Relaxed structures from a DFT study of Ti(CH3CH(CH2)CH3)(CH3)Cl2 adsorbed on Al-terminated Al3Ti(110)

They can include metastable forms and reference structures, such as a clean host or a free molecule. Learned potentials proposed many of the starting structures, and made any amorphous part.

A slab (Al66C5Cl2H12Ti19), relaxed in rev-vdW-DF2 with the first 48 atoms held:
104
Lattice="10.842 0 0 -2.7105 12.9145 0 0 0 27.5" pbc="T T F"
Al 1.355 2.152 6
Al 4.066 2.152 6
Al 6.776 2.152 6
Al 9.487 2.152 6
Al -1.355 6.457 6
Al 1.355 6.457 6
Al 4.066 6.457 6
Al 6.776 6.457 6
Al -1.355 10.762 6
Al 1.355 10.762 6
Al 4.066 10.762 6
Al 6.776 10.762 6
Al 0 0 7.355
Ti 2.711 0 7.355
Al 5.421 0 7.355
Ti 8.132 0 7.355
Ti 0 4.305 7.355
Al 2.71 4.305 7.355
Ti 5.421 4.305 7.355
Al 8.132 4.305 7.355
Al 0 8.61 7.355
Ti 2.711 8.61 7.355
Al 5.421 8.61 7.355
Ti 8.131 8.61 7.355
Al 1.355 2.152 8.71
Al 4.066 2.152 8.71
Al 6.776 2.152 8.71
Al 9.487 2.152 8.71
Al -1.355 6.457 8.71
Al 1.355 6.457 8.71
Al 4.066 6.457 8.71
Al 6.776 6.457 8.71
Al -1.355 10.762 8.71
Al 1.355 10.762 8.71
Al 4.066 10.762 8.71
Al 6.776 10.762 8.71
Ti 0 0 10.066
Al 2.711 0 10.066
Ti 5.421 0 10.066
Al 8.132 0 10.066
Al 0 4.305 10.066
Ti 2.71 4.305 10.066
Al 5.421 4.305 10.066
Ti 8.132 4.305 10.066
Ti 0 8.61 10.066
Al 2.711 8.61 10.066
Ti 5.421 8.61 10.066
Al 8.131 8.61 10.066
Al 1.351 2.148 11.403
Al 4.069 2.148 11.405
Al 6.78 2.155 11.374
Al 9.483 2.155 11.371
Al -1.354 6.466 11.409
Al 1.355 6.46 11.414
Al 4.062 6.45 11.413
Al 6.776 6.456 11.412
Al -1.36 10.768 11.424
Al 1.36 10.767 11.417
Al 4.07 10.757 11.363
Al 6.771 10.757 11.359
Ti 2.711 -0.001 12.807
Ti -0.005 4.287 12.784
Ti 5.424 4.279 12.788
Ti 2.713 8.631 12.783
Ti 8.125 8.635 12.781
Ti 5.422 12.912 12.762
Al 5.434 0.006 12.898
Al 10.834 -0.001 12.906
Al 5.419 8.566 12.939
Al 2.709 4.261 13.033
Al 8.131 4.338 12.952
Al -0.002 8.669 13.022
Al 6.807 2.161 14.006
Al 9.455 2.164 14.002
Al 4.098 10.742 13.98
Al 6.739 10.751 13.971
Al 1.318 2.13 14.137
Al 4.098 2.127 14.141
Al -1.351 6.463 14.06
Al 1.355 6.462 14.065
Al 4.058 6.452 14.071
Al 6.776 6.455 14.073
Al -1.392 10.78 14.203
Al 1.391 10.801 14.178
Ti -0.007 12.746 15.518
H 8.266 9.187 16.153
H -0.118 8.753 16.271
C -1.658 11.145 16.305
C 1.612 11.242 16.268
H 8.249 11.734 16.31
Cl 1.063 1.462 16.391
Cl 4.319 1.482 16.401
H 2.606 11.701 16.373
H 1.704 10.164 16.476
C -1.969 9.742 16.896
H 1.014 11.619 17.129
H -1.03 11.651 17.082
C -0.724 8.906 17.179
H -1.01 7.911 17.555
H -0.09 9.381 17.945
H 7.085 10.437 17.946
C 8.016 9.89 18.158
H 7.746 8.902 18.564
H 8.562 10.442 18.941

A slab (Al66C5Cl2H12Ti19), relaxed in rev-vdW-DF2 with the first 48 atoms held:
104
Lattice="10.842 0 0 -2.7105 12.9145 0 0 0 27.5" pbc="T T F"
Al 1.355 2.152 6
Al 4.066 2.152 6
Al 6.776 2.152 6
Al 9.487 2.152 6
Al -1.355 6.457 6
Al 1.355 6.457 6
Al 4.066 6.457 6
Al 6.776 6.457 6
Al -1.355 10.762 6
Al 1.355 10.762 6
Al 4.066 10.762 6
Al 6.776 10.762 6
Al 0 0 7.355
Ti 2.711 0 7.355
Al 5.421 0 7.355
Ti 8.132 0 7.355
Ti 0 4.305 7.355
Al 2.71 4.305 7.355
Ti 5.421 4.305 7.355
Al 8.132 4.305 7.355
Al 0 8.61 7.355
Ti 2.711 8.61 7.355
Al 5.421 8.61 7.355
Ti 8.131 8.61 7.355
Al 1.355 2.152 8.71
Al 4.066 2.152 8.71
Al 6.776 2.152 8.71
Al 9.487 2.152 8.71
Al -1.355 6.457 8.71
Al 1.355 6.457 8.71
Al 4.066 6.457 8.71
Al 6.776 6.457 8.71
Al -1.355 10.762 8.71
Al 1.355 10.762 8.71
Al 4.066 10.762 8.71
Al 6.776 10.762 8.71
Ti 0 0 10.066
Al 2.711 0 10.066
Ti 5.421 0 10.066
Al 8.132 0 10.066
Al 0 4.305 10.066
Ti 2.71 4.305 10.066
Al 5.421 4.305 10.066
Ti 8.132 4.305 10.066
Ti 0 8.61 10.066
Al 2.711 8.61 10.066
Ti 5.421 8.61 10.066
Al 8.131 8.61 10.066
Al 6.775 2.148 11.442
Al 9.495 2.148 11.384
Al 1.359 2.154 11.369
Al 4.061 2.158 11.366
Al 9.482 6.449 11.412
Al 1.354 6.457 11.411
Al 4.07 6.466 11.413
Al 6.776 6.458 11.415
Al -1.353 10.755 11.37
Al 1.351 10.762 11.367
Al 4.057 10.765 11.383
Al 6.776 10.764 11.435
Ti 2.71 0 12.763
Ti 0.003 4.28 12.781
Ti 5.416 4.285 12.787
Ti 2.703 8.632 12.778
Ti 8.132 8.631 12.789
Ti 5.422 12.911 12.806
Al 5.411 0.004 12.906
Al 2.713 4.341 12.947
Al -0.007 8.572 12.946
Al -2.698 12.913 12.899
Al 8.123 4.257 13.026
Al 5.425 8.661 13.025
Al 1.397 2.164 13.998
Al 4.043 2.164 13.986
Al -1.339 10.746 13.994
Al 1.307 10.75 13.994
Al 9.539 2.155 14.091
Al 1.353 6.456 14.072
Al 4.069 6.462 14.069
Al 6.775 6.46 14.065
Al 9.479 6.453 14.067
Al 4.005 10.753 14.09
Al 6.764 2.096 14.245
Al 6.788 10.835 14.229
Ti 8.129 0.001 15.508
H 5.673 3.716 16.244
C 6.537 1.73 16.328
H 8.161 4.056 16.257
C 6.875 11.179 16.32
H 5.59 1.164 16.378
Cl 9.867 1.433 16.369
Cl 3.727 11.388 16.373
H 7.93 11.429 16.508
H 6.712 10.115 16.567
C 6.297 3.134 16.951
H 7.213 1.21 17.055
H 6.296 11.708 17.109
C 7.582 3.924 17.186
H 7.347 4.926 17.577
H 8.233 3.418 17.916
H 4.538 2.482 18.078
C 5.497 2.995 18.252
H 5.281 3.984 18.685
H 6.062 2.413 18.998

A slab (Al66C5Cl2H12Ti19), relaxed in rev-vdW-DF2 with the first 48 atoms held:
104
Lattice="10.842 0 0 -2.7105 12.9145 0 0 0 27.5" pbc="T T F"
Al 1.355 2.152 6
Al 4.066 2.152 6
Al 6.776 2.152 6
Al 9.487 2.152 6
Al -1.355 6.457 6
Al 1.355 6.457 6
Al 4.066 6.457 6
Al 6.776 6.457 6
Al -1.355 10.762 6
Al 1.355 10.762 6
Al 4.066 10.762 6
Al 6.776 10.762 6
Al 0 0 7.355
Ti 2.711 0 7.355
Al 5.421 0 7.355
Ti 8.132 0 7.355
Ti 0 4.305 7.355
Al 2.71 4.305 7.355
Ti 5.421 4.305 7.355
Al 8.132 4.305 7.355
Al 0 8.61 7.355
Ti 2.711 8.61 7.355
Al 5.421 8.61 7.355
Ti 8.131 8.61 7.355
Al 1.355 2.152 8.71
Al 4.066 2.152 8.71
Al 6.776 2.152 8.71
Al 9.487 2.152 8.71
Al -1.355 6.457 8.71
Al 1.355 6.457 8.71
Al 4.066 6.457 8.71
Al 6.776 6.457 8.71
Al -1.355 10.762 8.71
Al 1.355 10.762 8.71
Al 4.066 10.762 8.71
Al 6.776 10.762 8.71
Ti 0 0 10.066
Al 2.711 0 10.066
Ti 5.421 0 10.066
Al 8.132 0 10.066
Al 0 4.305 10.066
Ti 2.71 4.305 10.066
Al 5.421 4.305 10.066
Ti 8.132 4.305 10.066
Ti 0 8.61 10.066
Al 2.711 8.61 10.066
Ti 5.421 8.61 10.066
Al 8.131 8.61 10.066
Al 6.772 2.148 11.403
Al 9.49 2.149 11.401
Al 1.359 2.155 11.372
Al 4.063 2.155 11.371
Al 1.355 6.456 11.405
Al 4.068 6.467 11.409
Al 6.776 6.461 11.415
Al 9.482 6.451 11.413
Al -1.351 10.757 11.363
Al 1.351 10.758 11.359
Al 4.061 10.766 11.43
Al 6.781 10.767 11.416
Ti 0.004 4.277 12.786
Ti 5.417 4.288 12.784
Ti 2.704 8.634 12.78
Ti 8.134 8.632 12.782
Ti 0 12.913 12.762
Ti 5.42 12.91 12.81
Al 0.012 0.006 12.899
Al 2.712 4.332 12.948
Al 0 8.566 12.942
Al 2.703 12.911 12.914
Al 8.13 4.264 13.032
Al 5.416 8.674 13.03
Al 1.389 2.16 14.005
Al 4.037 2.163 14.002
Al -1.322 10.74 13.979
Al 1.317 10.755 13.97
Al 6.742 2.132 14.134
Al 9.522 2.136 14.132
Al 1.352 6.442 14.059
Al 4.071 6.459 14.059
Al 6.776 6.464 14.067
Al 9.478 6.453 14.071
Al 4.016 10.788 14.233
Al 6.812 10.799 14.174
Ti 5.439 12.764 15.514
H 2.326 8.806 16.04
C 7.008 11.199 16.267
Cl 6.491 1.457 16.388
Cl 9.776 1.468 16.393
C 3.886 11.107 16.365
H 2.838 11.454 16.445
H 8.047 11.548 16.375
H 4.784 9.111 16.52
H 6.974 10.123 16.511
H 4.4 11.841 17.038
C 2.71 8.958 17.059
C 4.036 9.723 17.063
H 6.459 11.679 17.108
H 2.829 7.966 17.522
H 1.948 9.514 17.632
C 4.517 9.879 18.513
H 5.493 10.381 18.579
H 4.614 8.895 18.997
H 3.79 10.47 19.093

A slab (Al66C5Cl2H12Ti19), relaxed in rev-vdW-DF2 with the first 48 atoms held:
104
Lattice="10.842 0 0 -2.7105 12.9145 0 0 0 27.5" pbc="T T F"
Al 1.355 2.152 6
Al 4.066 2.152 6
Al 6.776 2.152 6
Al 9.487 2.152 6
Al -1.355 6.457 6
Al 1.355 6.457 6
Al 4.066 6.457 6
Al 6.776 6.457 6
Al -1.355 10.762 6
Al 1.355 10.762 6
Al 4.066 10.762 6
Al 6.776 10.762 6
Al 0 0 7.355
Ti 2.711 0 7.355
Al 5.421 0 7.355
Ti 8.132 0 7.355
Ti 0 4.305 7.355
Al 2.71 4.305 7.355
Ti 5.421 4.305 7.355
Al 8.132 4.305 7.355
Al 0 8.61 7.355
Ti 2.711 8.61 7.355
Al 5.421 8.61 7.355
Ti 8.131 8.61 7.355
Al 1.355 2.152 8.71
Al 4.066 2.152 8.71
Al 6.776 2.152 8.71
Al 9.487 2.152 8.71
Al -1.355 6.457 8.71
Al 1.355 6.457 8.71
Al 4.066 6.457 8.71
Al 6.776 6.457 8.71
Al -1.355 10.762 8.71
Al 1.355 10.762 8.71
Al 4.066 10.762 8.71
Al 6.776 10.762 8.71
Ti 0 0 10.066
Al 2.711 0 10.066
Ti 5.421 0 10.066
Al 8.132 0 10.066
Al 0 4.305 10.066
Ti 2.71 4.305 10.066
Al 5.421 4.305 10.066
Ti 8.132 4.305 10.066
Ti 0 8.61 10.066
Al 2.711 8.61 10.066
Ti 5.421 8.61 10.066
Al 8.131 8.61 10.066
Al 1.352 2.146 11.373
Al 4.067 2.155 11.433
Al 6.785 2.156 11.382
Al 9.492 2.151 11.366
Al -1.352 6.463 11.361
Al 1.351 6.458 11.365
Al 4.057 6.453 11.38
Al 6.775 6.458 11.448
Al -1.354 10.763 11.409
Al 1.357 10.77 11.414
Al 4.066 10.761 11.414
Al 6.776 10.754 11.411
Ti 2.709 0.028 12.792
Ti 8.138 0.015 12.777
Ti 0.001 4.302 12.759
Ti 5.421 4.309 12.811
Ti 2.706 8.591 12.778
Ti 8.138 8.586 12.786
Al 2.699 4.299 12.897
Al 8.14 4.314 12.924
Al 8.135 12.88 12.945
Al 5.418 0.052 13.025
Al -0.003 8.649 12.955
Al 5.43 8.555 13.023
Al 1.335 2.139 13.998
Al 9.531 2.138 13.993
Al -1.33 6.454 13.976
Al 1.311 6.47 13.991
Al 6.836 2.147 14.083
Al 4.011 6.457 14.084
Al -1.351 10.771 14.067
Al 1.364 10.773 14.071
Al 4.067 10.762 14.065
Al 6.773 10.753 14.065
Al 4.053 2.217 14.221
Al 6.803 6.418 14.29
Ti 5.406 4.295 15.504
H 8.662 8.235 16.145
C 3.977 2.57 16.318
Cl 3.645 5.747 16.35
Cl 7.151 2.857 16.362
H 8.905 5.692 16.402
C 6.784 6.221 16.406
H 2.924 2.819 16.514
H 4.139 1.503 16.555
H 6.237 7.154 16.643
H 6.213 5.478 17.018
C 8.2 6.277 17.034
H 4.563 3.091 17.109
C 8.7 7.722 17.12
H -1.103 7.761 17.484
H 8.07 8.297 17.82
H 7.912 4.591 18.406
C 8.227 5.643 18.431
H 9.241 5.685 18.859
H 7.551 6.19 19.109
